Relaxed structures from a DFT study of these cases:
- a 2-atom Mn cluster on Cu(111)
- a single Mn adatom on Cu(111)
- a 3-atom Mn cluster on Cu(111)
- a 4-atom Mn cluster on Cu(111)
- a 5-atom Mn cluster on Cu(111)
- a 6-atom Mn cluster on Cu(111)

They can include metastable forms and reference structures, such as a clean host or a free molecule. Learned potentials proposed many of the starting structures, and made any amorphous part.

A slab (Cu64Mn4, net moment 0.5 μB), relaxed in r2SCAN+rVV10 with the first 32 atoms held:
68
Lattice="10.0709 0 0 5.0354 8.7217 0 0 0 24.7" pbc="T T F"
Cu 1.259 0.727 2
Cu 3.777 0.727 2
Cu 6.294 0.727 2
Cu 8.812 0.727 2
Cu 2.518 2.907 2
Cu 5.035 2.907 2
Cu 7.553 2.907 2
Cu 10.071 2.907 2
Cu 3.777 5.088 2
Cu 6.294 5.088 2
Cu 8.812 5.088 2
Cu 11.33 5.088 2
Cu 5.035 7.268 2
Cu 7.553 7.268 2
Cu 10.071 7.268 2
Cu 12.589 7.268 2
Cu 2.518 1.454 4.056
Cu 5.035 1.454 4.056
Cu 7.553 1.454 4.056
Cu 10.071 1.454 4.056
Cu 3.777 3.634 4.056
Cu 6.294 3.634 4.056
Cu 8.812 3.634 4.056
Cu 11.33 3.634 4.056
Cu 5.035 5.814 4.056
Cu 7.553 5.814 4.056
Cu 10.071 5.814 4.056
Cu 12.589 5.814 4.056
Cu 6.294 7.995 4.056
Cu 8.812 7.995 4.056
Cu 11.33 7.995 4.056
Cu 13.848 7.995 4.056
Cu 2.525 0.004 6.102
Cu 5.05 0.011 6.089
Cu 7.558 0.01 6.092
Cu 10.072 0.012 6.087
Cu 1.264 2.181 6.075
Cu 3.793 2.188 6.089
Cu 6.306 2.187 6.134
Cu 8.809 2.18 6.101
Cu 2.522 4.367 6.08
Cu 5.046 4.36 6.092
Cu 7.551 4.359 6.1
Cu 10.073 4.362 6.077
Cu 3.779 6.543 6.077
Cu 6.305 6.536 6.087
Cu 8.815 6.545 6.075
Cu 11.336 6.542 6.08
Cu 1.271 0.725 8.137
Cu 3.79 0.735 8.132
Cu 2.527 2.868 8.102
Cu 10.087 2.868 8.114
Cu 3.814 5.072 8.123
Cu 8.785 5.122 8.113
Cu 11.323 5.084 8.128
Cu 5.077 7.292 8.089
Cu 7.557 7.28 8.137
Cu 10.04 7.296 8.1
Cu 12.592 7.308 8.122
Cu 6.302 0.729 8.169
Cu 8.825 0.718 8.174
Cu 5.041 2.913 8.169
Cu 7.591 2.929 8.186
Cu 6.294 5.103 8.173
Mn 2.56 4.215 10.199
Mn 9.838 4.229 10.185
Mn 3.9 6.617 10.155
Mn 11.22 6.655 10.2

A slab (Cu64Mn4, net moment 0.3 μB), relaxed in r2SCAN+rVV10 with the first 32 atoms held:
68
Lattice="10.0709 0 0 5.0354 8.7217 0 0 0 24.7" pbc="T T F"
Cu 1.259 0.727 2
Cu 3.777 0.727 2
Cu 6.294 0.727 2
Cu 8.812 0.727 2
Cu 2.518 2.907 2
Cu 5.035 2.907 2
Cu 7.553 2.907 2
Cu 10.071 2.907 2
Cu 3.777 5.088 2
Cu 6.294 5.088 2
Cu 8.812 5.088 2
Cu 11.33 5.088 2
Cu 5.035 7.268 2
Cu 7.553 7.268 2
Cu 10.071 7.268 2
Cu 12.589 7.268 2
Cu 2.518 1.454 4.056
Cu 5.035 1.454 4.056
Cu 7.553 1.454 4.056
Cu 10.071 1.454 4.056
Cu 3.777 3.634 4.056
Cu 6.294 3.634 4.056
Cu 8.812 3.634 4.056
Cu 11.33 3.634 4.056
Cu 5.035 5.814 4.056
Cu 7.553 5.814 4.056
Cu 10.071 5.814 4.056
Cu 12.589 5.814 4.056
Cu 6.294 7.995 4.056
Cu 8.812 7.995 4.056
Cu 11.33 7.995 4.056
Cu 13.848 7.995 4.056
Cu 2.526 0.001 6.109
Cu 7.561 0.006 6.065
Cu 10.068 0.001 6.111
Cu 3.78 2.179 6.106
Cu 6.299 2.191 6.071
Cu 8.819 2.182 6.11
Cu 11.333 2.192 6.11
Cu 2.526 4.361 6.07
Cu 5.045 4.361 6.078
Cu 7.551 4.359 6.07
Cu 10.074 4.36 6.064
Cu 3.786 6.543 6.071
Cu 6.302 6.548 6.105
Cu 11.33 6.547 6.09
Cu 8.824 6.552 6.083
Cu 10.072 8.714 6.084
Cu 1.26 0.734 8.118
Cu 6.294 0.772 8.067
Cu 5.044 2.915 8.128
Cu 7.552 2.916 8.131
Cu 3.813 5.074 8.097
Cu 6.299 5.089 8.127
Cu 8.78 5.077 8.065
Cu 11.341 5.057 8.089
Cu 12.627 7.284 8.091
Cu 3.792 0.728 8.154
Cu 8.799 0.731 8.165
Cu 2.53 2.919 8.158
Cu 10.067 2.929 8.164
Cu 5.039 7.264 8.157
Cu 7.568 7.266 8.152
Cu 10.072 7.275 8.194
Mn 9.958 5.57 10.167
Mn 12.671 5.772 10.173
Mn 11.492 8.223 10.168
Mn 10.95 6.764 12.285

A slab (Cu64Mn4, net moment 0.5 μB), relaxed in RPBE with the first 32 atoms held:
68
Lattice="10.3891 0 0 5.1946 8.9972 0 0 0 25.4805" pbc="T T F"
Cu 1.299 0.75 2.063
Cu 3.896 0.75 2.063
Cu 6.493 0.75 2.063
Cu 9.091 0.75 2.063
Cu 2.598 2.999 2.063
Cu 5.194 2.999 2.063
Cu 7.792 2.999 2.063
Cu 10.389 2.999 2.063
Cu 3.896 5.249 2.063
Cu 6.493 5.249 2.063
Cu 9.091 5.249 2.063
Cu 11.688 5.249 2.063
Cu 5.194 7.498 2.063
Cu 7.792 7.498 2.063
Cu 10.389 7.498 2.063
Cu 12.987 7.498 2.063
Cu 2.598 1.5 4.184
Cu 5.194 1.5 4.184
Cu 7.792 1.5 4.184
Cu 10.389 1.5 4.184
Cu 3.896 3.749 4.184
Cu 6.493 3.749 4.184
Cu 9.091 3.749 4.184
Cu 11.688 3.749 4.184
Cu 5.194 5.998 4.184
Cu 7.792 5.998 4.184
Cu 10.389 5.998 4.184
Cu 12.987 5.998 4.184
Cu 6.493 8.248 4.184
Cu 9.091 8.248 4.184
Cu 11.688 8.248 4.184
Cu 14.286 8.248 4.184
Cu 0.002 0.002 6.268
Cu 2.598 0 6.267
Cu 6.489 2.247 6.277
Cu 1.304 2.251 6.28
Cu 3.894 2.252 6.266
Cu 9.091 2.25 6.265
Cu 5.192 4.502 6.265
Cu 7.793 4.499 6.265
Cu 10.386 4.497 6.279
Cu 12.983 4.497 6.309
Cu 6.496 6.749 6.268
Cu 11.685 6.746 6.308
Cu 14.281 6.746 6.293
Cu 9.095 6.752 6.28
Cu 10.391 8.994 6.265
Cu 12.988 8.994 6.265
Cu 1.304 0.743 8.369
Cu 3.874 0.737 8.363
Cu 6.497 0.698 8.367
Cu 9.123 0.727 8.367
Cu 2.602 2.986 8.421
Cu 5.151 3.028 8.368
Cu 7.794 3.001 8.358
Cu 10.416 2.983 8.387
Cu 11.667 5.237 8.424
Cu 3.899 5.255 8.408
Cu 6.49 5.288 8.368
Cu 9.09 5.28 8.387
Cu 5.199 7.5 8.367
Cu 7.789 7.506 8.369
Cu 10.38 7.508 8.421
Cu 12.993 7.497 8.408
Mn 5.172 1.485 10.43
Mn 7.851 1.445 10.466
Mn 6.475 3.826 10.466
Mn 9.168 3.794 10.476

A slab (Cu64Mn4, net moment 0.5 μB), relaxed in PBEsol with the first 32 atoms held:
68
Lattice="10.08 0 0 5.04 8.7295 0 0 0 24.7222" pbc="T T F"
Cu 1.26 0.728 2.002
Cu 3.78 0.728 2.002
Cu 6.3 0.728 2.002
Cu 8.82 0.728 2.002
Cu 2.52 2.91 2.002
Cu 5.04 2.91 2.002
Cu 7.56 2.91 2.002
Cu 10.08 2.91 2.002
Cu 3.78 5.093 2.002
Cu 6.3 5.093 2.002
Cu 8.82 5.093 2.002
Cu 11.34 5.093 2.002
Cu 5.04 7.275 2.002
Cu 7.56 7.275 2.002
Cu 10.08 7.275 2.002
Cu 12.6 7.275 2.002
Cu 2.52 1.455 4.06
Cu 5.04 1.455 4.06
Cu 7.56 1.455 4.06
Cu 10.08 1.455 4.06
Cu 3.78 3.637 4.06
Cu 6.3 3.637 4.06
Cu 8.82 3.637 4.06
Cu 11.34 3.637 4.06
Cu 5.04 5.819 4.06
Cu 7.56 5.819 4.06
Cu 10.08 5.819 4.06
Cu 12.6 5.819 4.06
Cu 6.3 8.002 4.06
Cu 8.82 8.002 4.06
Cu 11.34 8.002 4.06
Cu 13.861 8.002 4.06
Cu 0.007 0 6.086
Cu 2.521 0 6.091
Cu 1.264 2.185 6.102
Cu 3.773 2.183 6.084
Cu 6.291 2.177 6.086
Cu 8.824 2.181 6.081
Cu 2.519 4.364 6.127
Cu 5.037 4.372 6.082
Cu 7.561 4.369 6.081
Cu 10.078 4.363 6.103
Cu 8.824 6.549 6.101
Cu 11.339 6.546 6.126
Cu 13.858 6.546 6.114
Cu 6.303 6.553 6.086
Cu 10.077 8.723 6.084
Cu 12.605 8.723 6.082
Cu 1.269 0.723 8.133
Cu 3.764 0.718 8.13
Cu 6.304 0.671 8.109
Cu 8.859 0.701 8.12
Cu 4.994 2.941 8.109
Cu 7.553 2.906 8.088
Cu 6.297 5.139 8.12
Cu 5.046 7.278 8.131
Cu 7.561 7.285 8.133
Cu 2.521 2.9 8.178
Cu 10.101 2.893 8.152
Cu 3.784 5.099 8.172
Cu 8.816 5.12 8.151
Cu 11.324 5.083 8.176
Cu 10.072 7.28 8.178
Cu 12.608 7.274 8.171
Mn 7.621 1.403 10.127
Mn 5.078 1.476 10.11
Mn 6.284 3.716 10.127
Mn 8.827 3.644 10.156

A slab (Cu64Mn4), relaxed in RPBE with the first 32 atoms held:
68
Lattice="10.3891 0 0 5.1946 8.9972 0 0 0 25.4805" pbc="T T F"
Cu 1.299 0.75 2.063
Cu 3.896 0.75 2.063
Cu 6.493 0.75 2.063
Cu 9.091 0.75 2.063
Cu 2.598 2.999 2.063
Cu 5.194 2.999 2.063
Cu 7.792 2.999 2.063
Cu 10.389 2.999 2.063
Cu 3.896 5.249 2.063
Cu 6.493 5.249 2.063
Cu 9.091 5.249 2.063
Cu 11.688 5.249 2.063
Cu 5.194 7.498 2.063
Cu 7.792 7.498 2.063
Cu 10.389 7.498 2.063
Cu 12.987 7.498 2.063
Cu 2.598 1.5 4.184
Cu 5.194 1.5 4.184
Cu 7.792 1.5 4.184
Cu 10.389 1.5 4.184
Cu 3.896 3.749 4.184
Cu 6.493 3.749 4.184
Cu 9.091 3.749 4.184
Cu 11.688 3.749 4.184
Cu 5.194 5.998 4.184
Cu 7.792 5.998 4.184
Cu 10.389 5.998 4.184
Cu 12.987 5.998 4.184
Cu 6.493 8.248 4.184
Cu 9.091 8.248 4.184
Cu 11.688 8.248 4.184
Cu 14.286 8.248 4.184
Cu 7.794 0.003 6.254
Cu 3.894 2.245 6.287
Cu 9.092 2.248 6.293
Cu 6.491 2.254 6.261
Cu 11.687 2.257 6.295
Cu 2.601 4.496 6.259
Cu 5.193 4.5 6.273
Cu 7.787 4.497 6.261
Cu 10.388 4.495 6.255
Cu 3.9 6.746 6.259
Cu 11.684 6.75 6.276
Cu 6.497 6.751 6.287
Cu 9.098 6.753 6.274
Cu 7.798 8.994 6.294
Cu 10.388 8.988 6.274
Cu 15.576 8.994 6.295
Cu 6.493 0.788 8.338
Cu 9.058 5.23 8.339
Cu 11.69 5.204 8.34
Cu 13.027 7.517 8.339
Cu 1.297 0.751 8.365
Cu 3.907 0.75 8.401
Cu 9.076 0.753 8.409
Cu 2.605 3 8.399
Cu 5.194 3.005 8.374
Cu 7.783 3.004 8.371
Cu 10.379 3.009 8.408
Cu 3.911 5.239 8.372
Cu 6.489 5.246 8.375
Cu 5.198 7.49 8.399
Cu 7.798 7.488 8.401
Cu 10.376 7.507 8.433
Mn 10.325 5.854 10.446
Mn 11.788 8.378 10.445
Mn 12.971 6.006 10.469
Mn 11.495 6.863 12.547

A slab (Cu64Mn4), relaxed in PBEsol with the first 32 atoms held:
68
Lattice="10.08 0 0 5.04 8.7295 0 0 0 24.7222" pbc="T T F"
Cu 1.26 0.728 2.002
Cu 3.78 0.728 2.002
Cu 6.3 0.728 2.002
Cu 8.82 0.728 2.002
Cu 2.52 2.91 2.002
Cu 5.04 2.91 2.002
Cu 7.56 2.91 2.002
Cu 10.08 2.91 2.002
Cu 3.78 5.093 2.002
Cu 6.3 5.093 2.002
Cu 8.82 5.093 2.002
Cu 11.34 5.093 2.002
Cu 5.04 7.275 2.002
Cu 7.56 7.275 2.002
Cu 10.08 7.275 2.002
Cu 12.6 7.275 2.002
Cu 2.52 1.455 4.06
Cu 5.04 1.455 4.06
Cu 7.56 1.455 4.06
Cu 10.08 1.455 4.06
Cu 3.78 3.637 4.06
Cu 6.3 3.637 4.06
Cu 8.82 3.637 4.06
Cu 11.34 3.637 4.06
Cu 5.04 5.819 4.06
Cu 7.56 5.819 4.06
Cu 10.08 5.819 4.06
Cu 12.6 5.819 4.06
Cu 6.3 8.002 4.06
Cu 8.82 8.002 4.06
Cu 11.34 8.002 4.06
Cu 13.861 8.002 4.06
Cu 7.562 0.006 6.073
Cu 3.778 2.178 6.109
Cu 6.298 2.19 6.08
Cu 8.822 2.181 6.115
Cu 11.338 2.189 6.115
Cu 2.527 4.359 6.075
Cu 5.041 4.364 6.093
Cu 7.553 4.362 6.08
Cu 10.075 4.359 6.073
Cu 3.788 6.543 6.074
Cu 11.336 6.549 6.09
Cu 6.303 6.551 6.108
Cu 8.824 6.551 6.092
Cu 7.565 8.726 6.115
Cu 10.078 8.724 6.093
Cu 15.113 8.727 6.115
Cu 1.257 0.729 8.127
Cu 6.298 0.77 8.095
Cu 5.039 2.915 8.136
Cu 7.551 2.915 8.134
Cu 11.346 5.046 8.081
Cu 3.798 5.081 8.128
Cu 6.295 5.09 8.136
Cu 8.782 5.072 8.095
Cu 12.643 7.292 8.081
Cu 3.79 0.727 8.163
Cu 8.805 0.73 8.173
Cu 2.527 2.91 8.161
Cu 10.07 2.921 8.173
Cu 5.043 7.267 8.161
Cu 7.565 7.266 8.163
Cu 10.065 7.283 8.177
Mn 10.051 5.668 10.11
Mn 12.578 5.831 10.138
Mn 11.46 8.103 10.11
Mn 11.068 6.707 12.07

A slab (Cu64Mn5, net moment 5 μB), relaxed in r2SCAN+rVV10 with the first 32 atoms held:
69
Lattice="10.0709 0 0 5.0354 8.7217 0 0 0 24.7" pbc="T T F"
Cu 1.259 0.727 2
Cu 3.777 0.727 2
Cu 6.294 0.727 2
Cu 8.812 0.727 2
Cu 2.518 2.907 2
Cu 5.035 2.907 2
Cu 7.553 2.907 2
Cu 10.071 2.907 2
Cu 3.777 5.088 2
Cu 6.294 5.088 2
Cu 8.812 5.088 2
Cu 11.33 5.088 2
Cu 5.035 7.268 2
Cu 7.553 7.268 2
Cu 10.071 7.268 2
Cu 12.589 7.268 2
Cu 2.518 1.454 4.056
Cu 5.035 1.454 4.056
Cu 7.553 1.454 4.056
Cu 10.071 1.454 4.056
Cu 3.777 3.634 4.056
Cu 6.294 3.634 4.056
Cu 8.812 3.634 4.056
Cu 11.33 3.634 4.056
Cu 5.035 5.814 4.056
Cu 7.553 5.814 4.056
Cu 10.071 5.814 4.056
Cu 12.589 5.814 4.056
Cu 6.294 7.995 4.056
Cu 8.812 7.995 4.056
Cu 11.33 7.995 4.056
Cu 13.848 7.995 4.056
Cu 3.795 6.542 6.046
Cu 2.517 0 6.069
Cu 7.555 0.01 6.074
Cu 3.778 2.19 6.091
Cu 6.301 2.182 6.089
Cu 8.819 2.184 6.126
Cu 11.328 2.183 6.077
Cu 5.046 4.354 6.086
Cu 7.562 4.364 6.124
Cu 10.082 4.366 6.144
Cu 12.582 4.377 6.084
Cu 6.293 6.531 6.092
Cu 8.817 6.542 6.093
Cu 11.329 6.536 6.089
Cu 10.074 8.718 6.102
Cu 15.094 8.717 6.087
Cu 12.658 7.254 8.043
Cu 1.216 0.708 8.09
Cu 3.747 0.737 8.122
Cu 6.333 0.725 8.138
Cu 2.489 2.948 8.102
Cu 3.797 5.132 8.082
Cu 5.046 7.266 8.141
Cu 7.52 7.253 8.109
Cu 8.809 0.719 8.178
Cu 5.067 2.921 8.151
Cu 7.562 2.909 8.17
Cu 10.086 2.901 8.192
Cu 6.29 5.083 8.181
Cu 8.816 5.102 8.186
Cu 10.084 7.236 8.157
Cu 11.365 5.111 8.255
Mn 11.588 7.786 10.146
Mn 2.258 1.521 10.182
Mn 3.744 3.823 10.157
Mn 8.74 7.856 10.209
Mn 5.1 1.417 10.259

A slab (Cu64Mn5, net moment 4.7 μB), relaxed in r2SCAN+rVV10 with the first 32 atoms held:
69
Lattice="10.0709 0 0 5.0354 8.7217 0 0 0 24.7" pbc="T T F"
Cu 1.259 0.727 2
Cu 3.777 0.727 2
Cu 6.294 0.727 2
Cu 8.812 0.727 2
Cu 2.518 2.907 2
Cu 5.035 2.907 2
Cu 7.553 2.907 2
Cu 10.071 2.907 2
Cu 3.777 5.088 2
Cu 6.294 5.088 2
Cu 8.812 5.088 2
Cu 11.33 5.088 2
Cu 5.035 7.268 2
Cu 7.553 7.268 2
Cu 10.071 7.268 2
Cu 12.589 7.268 2
Cu 2.518 1.454 4.056
Cu 5.035 1.454 4.056
Cu 7.553 1.454 4.056
Cu 10.071 1.454 4.056
Cu 3.777 3.634 4.056
Cu 6.294 3.634 4.056
Cu 8.812 3.634 4.056
Cu 11.33 3.634 4.056
Cu 5.035 5.814 4.056
Cu 7.553 5.814 4.056
Cu 10.071 5.814 4.056
Cu 12.589 5.814 4.056
Cu 6.294 7.995 4.056
Cu 8.812 7.995 4.056
Cu 11.33 7.995 4.056
Cu 13.848 7.995 4.056
Cu 0.011 0.007 6.073
Cu 2.521 0.013 6.063
Cu 3.783 2.2 6.089
Cu 6.298 2.182 6.118
Cu 8.813 2.185 6.104
Cu 11.331 2.184 6.097
Cu 5.042 4.364 6.081
Cu 7.558 4.363 6.092
Cu 10.073 4.357 6.101
Cu 12.573 4.354 6.083
Cu 6.301 6.535 6.067
Cu 8.825 6.543 6.08
Cu 13.842 6.541 6.069
Cu 11.335 6.552 6.138
Cu 10.082 8.712 6.096
Cu 12.6 8.715 6.109
Cu 6.311 0.722 8.139
Cu 8.816 0.74 8.14
Cu 3.823 0.768 8.081
Cu 3.736 5.053 8.076
Cu 6.29 5.054 8.144
Cu 8.827 5.081 8.135
Cu 11.325 5.089 8.141
Cu 5.033 7.244 8.069
Cu 7.559 7.287 8.071
Cu 1.276 0.758 8.15
Cu 2.522 2.9 8.162
Cu 5.041 2.921 8.17
Cu 7.565 2.917 8.166
Cu 10.075 2.903 8.163
Cu 10.049 7.277 8.215
Cu 12.622 7.266 8.215
Mn 4.799 5.801 10.17
Mn 7.545 5.938 10.171
Mn 5.06 8.574 10.172
Mn 7.813 8.714 10.173
Mn 6.3 7.249 12.078

A slab (Cu64Mn5, net moment 5 μB), relaxed in r2SCAN+rVV10 with the first 32 atoms held:
69
Lattice="10.0709 0 0 5.0354 8.7217 0 0 0 24.7" pbc="T T F"
Cu 1.259 0.727 2
Cu 3.777 0.727 2
Cu 6.294 0.727 2
Cu 8.812 0.727 2
Cu 2.518 2.907 2
Cu 5.035 2.907 2
Cu 7.553 2.907 2
Cu 10.071 2.907 2
Cu 3.777 5.088 2
Cu 6.294 5.088 2
Cu 8.812 5.088 2
Cu 11.33 5.088 2
Cu 5.035 7.268 2
Cu 7.553 7.268 2
Cu 10.071 7.268 2
Cu 12.589 7.268 2
Cu 2.518 1.454 4.056
Cu 5.035 1.454 4.056
Cu 7.553 1.454 4.056
Cu 10.071 1.454 4.056
Cu 3.777 3.634 4.056
Cu 6.294 3.634 4.056
Cu 8.812 3.634 4.056
Cu 11.33 3.634 4.056
Cu 5.035 5.814 4.056
Cu 7.553 5.814 4.056
Cu 10.071 5.814 4.056
Cu 12.589 5.814 4.056
Cu 6.294 7.995 4.056
Cu 8.812 7.995 4.056
Cu 11.33 7.995 4.056
Cu 13.848 7.995 4.056
Cu 2.521 0.011 6.071
Cu 7.552 0 6.127
Cu 10.07 0.004 6.08
Cu 1.263 2.188 6.084
Cu 3.785 2.18 6.119
Cu 6.287 2.179 6.101
Cu 8.816 2.171 6.098
Cu 5.044 4.359 6.083
Cu 7.546 4.356 6.071
Cu 10.078 4.352 6.075
Cu 12.58 4.356 6.075
Cu 6.292 6.545 6.081
Cu 8.812 6.539 6.076
Cu 11.326 6.545 6.121
Cu 13.842 6.545 6.074
Cu 10.068 8.716 6.129
Cu 1.258 0.769 8.106
Cu 2.517 2.91 8.136
Cu 7.573 2.877 8.118
Cu 10.079 2.899 8.136
Cu 8.841 5.036 8.076
Cu 3.739 5.063 8.069
Cu 6.315 5.12 8.141
Cu 11.324 5.078 8.144
Cu 5.001 7.298 8.113
Cu 7.569 7.322 8.09
Cu 3.771 0.736 8.185
Cu 6.289 0.732 8.168
Cu 8.822 0.723 8.184
Cu 5.04 2.923 8.194
Cu 10.046 7.243 8.196
Cu 12.588 7.252 8.179
Mn 4.784 5.824 10.147
Mn 8.009 6.005 10.148
Mn 6.505 3.685 10.235
Mn 6.281 8.103 10.191
Mn 6.405 5.886 12.154

A slab (Cu64Mn5, net moment 4.9 μB), relaxed in RPBE with the first 32 atoms held:
69
Lattice="10.3891 0 0 5.1946 8.9972 0 0 0 25.4805" pbc="T T F"
Cu 1.299 0.75 2.063
Cu 3.896 0.75 2.063
Cu 6.493 0.75 2.063
Cu 9.091 0.75 2.063
Cu 2.598 2.999 2.063
Cu 5.194 2.999 2.063
Cu 7.792 2.999 2.063
Cu 10.389 2.999 2.063
Cu 3.896 5.249 2.063
Cu 6.493 5.249 2.063
Cu 9.091 5.249 2.063
Cu 11.688 5.249 2.063
Cu 5.194 7.498 2.063
Cu 7.792 7.498 2.063
Cu 10.389 7.498 2.063
Cu 12.987 7.498 2.063
Cu 2.598 1.5 4.184
Cu 5.194 1.5 4.184
Cu 7.792 1.5 4.184
Cu 10.389 1.5 4.184
Cu 3.896 3.749 4.184
Cu 6.493 3.749 4.184
Cu 9.091 3.749 4.184
Cu 11.688 3.749 4.184
Cu 5.194 5.998 4.184
Cu 7.792 5.998 4.184
Cu 10.389 5.998 4.184
Cu 12.987 5.998 4.184
Cu 6.493 8.248 4.184
Cu 9.091 8.248 4.184
Cu 11.688 8.248 4.184
Cu 14.286 8.248 4.184
Cu 3.906 6.741 6.25
Cu 7.792 0.002 6.257
Cu 9.094 2.248 6.305
Cu 11.686 2.249 6.265
Cu 3.893 2.261 6.271
Cu 6.497 2.251 6.267
Cu 5.199 4.495 6.272
Cu 7.797 4.502 6.301
Cu 10.397 4.502 6.32
Cu 12.98 4.512 6.275
Cu 6.495 6.742 6.281
Cu 11.682 6.745 6.28
Cu 9.094 6.754 6.288
Cu 7.787 8.996 6.256
Cu 10.39 8.993 6.282
Cu 15.573 8.992 6.272
Cu 3.863 0.763 8.343
Cu 13.043 7.478 8.318
Cu 1.249 0.733 8.353
Cu 9.084 0.735 8.415
Cu 6.538 0.759 8.366
Cu 2.551 3.035 8.36
Cu 5.236 3.012 8.387
Cu 7.802 3.004 8.405
Cu 10.393 2.99 8.423
Cu 6.488 5.247 8.415
Cu 3.909 5.27 8.373
Cu 9.088 5.258 8.417
Cu 5.199 7.49 8.374
Cu 7.762 7.489 8.389
Cu 10.397 7.465 8.426
Cu 11.711 5.267 8.478
Mn 3.89 3.766 10.438
Mn 11.886 8.165 10.424
Mn 5.23 1.441 10.494
Mn 2.449 1.517 10.452
Mn 9.075 8.237 10.5

A slab (Cu64Mn5, net moment 4.9 μB), relaxed in PBEsol with the first 32 atoms held:
69
Lattice="10.08 0 0 5.04 8.7295 0 0 0 24.7222" pbc="T T F"
Cu 1.26 0.728 2.002
Cu 3.78 0.728 2.002
Cu 6.3 0.728 2.002
Cu 8.82 0.728 2.002
Cu 2.52 2.91 2.002
Cu 5.04 2.91 2.002
Cu 7.56 2.91 2.002
Cu 10.08 2.91 2.002
Cu 3.78 5.093 2.002
Cu 6.3 5.093 2.002
Cu 8.82 5.093 2.002
Cu 11.34 5.093 2.002
Cu 5.04 7.275 2.002
Cu 7.56 7.275 2.002
Cu 10.08 7.275 2.002
Cu 12.6 7.275 2.002
Cu 2.52 1.455 4.06
Cu 5.04 1.455 4.06
Cu 7.56 1.455 4.06
Cu 10.08 1.455 4.06
Cu 3.78 3.637 4.06
Cu 6.3 3.637 4.06
Cu 8.82 3.637 4.06
Cu 11.34 3.637 4.06
Cu 5.04 5.819 4.06
Cu 7.56 5.819 4.06
Cu 10.08 5.819 4.06
Cu 12.6 5.819 4.06
Cu 6.3 8.002 4.06
Cu 8.82 8.002 4.06
Cu 11.34 8.002 4.06
Cu 13.861 8.002 4.06
Cu 3.777 2.198 6.082
Cu 6.307 2.187 6.081
Cu 8.822 2.179 6.125
Cu 11.334 2.181 6.083
Cu 5.045 4.367 6.092
Cu 7.566 4.367 6.12
Cu 10.086 4.367 6.137
Cu 12.593 4.381 6.096
Cu 3.792 6.538 6.074
Cu 6.302 6.542 6.104
Cu 11.335 6.544 6.1
Cu 8.821 6.552 6.11
Cu 7.55 8.726 6.072
Cu 10.084 8.724 6.092
Cu 12.606 8.728 6.076
Cu 15.106 8.721 6.093
Cu 1.206 0.71 8.11
Cu 3.75 0.743 8.072
Cu 6.35 0.741 8.105
Cu 2.47 2.94 8.109
Cu 5.084 2.923 8.129
Cu 3.792 5.105 8.144
Cu 5.042 7.264 8.142
Cu 12.653 7.25 8.084
Cu 8.812 0.711 8.181
Cu 7.572 2.917 8.166
Cu 10.08 2.903 8.181
Cu 6.298 5.093 8.173
Cu 8.818 5.104 8.175
Cu 11.357 5.108 8.228
Cu 10.089 7.247 8.177
Cu 7.53 7.273 8.157
Mn 2.406 1.44 10.124
Mn 5.058 1.364 10.134
Mn 3.779 3.583 10.123
Mn 11.523 7.977 10.107
Mn 8.819 8.039 10.177

A slab (Cu64Mn5, net moment 4.6 μB), relaxed in RPBE with the first 32 atoms held:
69
Lattice="10.3891 0 0 5.1946 8.9972 0 0 0 25.4805" pbc="T T F"
Cu 1.299 0.75 2.063
Cu 3.896 0.75 2.063
Cu 6.493 0.75 2.063
Cu 9.091 0.75 2.063
Cu 2.598 2.999 2.063
Cu 5.194 2.999 2.063
Cu 7.792 2.999 2.063
Cu 10.389 2.999 2.063
Cu 3.896 5.249 2.063
Cu 6.493 5.249 2.063
Cu 9.091 5.249 2.063
Cu 11.688 5.249 2.063
Cu 5.194 7.498 2.063
Cu 7.792 7.498 2.063
Cu 10.389 7.498 2.063
Cu 12.987 7.498 2.063
Cu 2.598 1.5 4.184
Cu 5.194 1.5 4.184
Cu 7.792 1.5 4.184
Cu 10.389 1.5 4.184
Cu 3.896 3.749 4.184
Cu 6.493 3.749 4.184
Cu 9.091 3.749 4.184
Cu 11.688 3.749 4.184
Cu 5.194 5.998 4.184
Cu 7.792 5.998 4.184
Cu 10.389 5.998 4.184
Cu 12.987 5.998 4.184
Cu 6.493 8.248 4.184
Cu 9.091 8.248 4.184
Cu 11.688 8.248 4.184
Cu 14.286 8.248 4.184
Cu 2.597 0.017 6.241
Cu 6.497 6.736 6.245
Cu 14.27 6.738 6.246
Cu 0.01 0.004 6.26
Cu 6.493 2.248 6.298
Cu 9.089 2.242 6.295
Cu 3.898 2.262 6.279
Cu 11.685 2.253 6.279
Cu 5.195 4.5 6.27
Cu 7.791 4.497 6.282
Cu 10.381 4.495 6.291
Cu 12.971 4.494 6.279
Cu 9.101 6.744 6.262
Cu 11.686 6.758 6.321
Cu 10.392 8.987 6.287
Cu 13 8.989 6.301
Cu 5.171 7.452 8.284
Cu 7.794 7.528 8.284
Cu 6.506 0.738 8.381
Cu 9.111 0.743 8.428
Cu 1.317 0.79 8.405
Cu 3.926 0.783 8.355
Cu 2.596 2.998 8.402
Cu 5.193 2.999 8.405
Cu 7.8 2.992 8.401
Cu 10.385 2.997 8.4
Cu 3.858 5.216 8.359
Cu 6.48 5.199 8.402
Cu 9.078 5.246 8.41
Cu 11.667 5.25 8.39
Cu 10.355 7.503 8.464
Cu 13.005 7.488 8.457
Mn 7.672 6.252 10.427
Mn 5.378 8.696 10.431
Mn 5.026 6.039 10.479
Mn 8.013 8.914 10.478
Mn 6.528 7.473 12.347
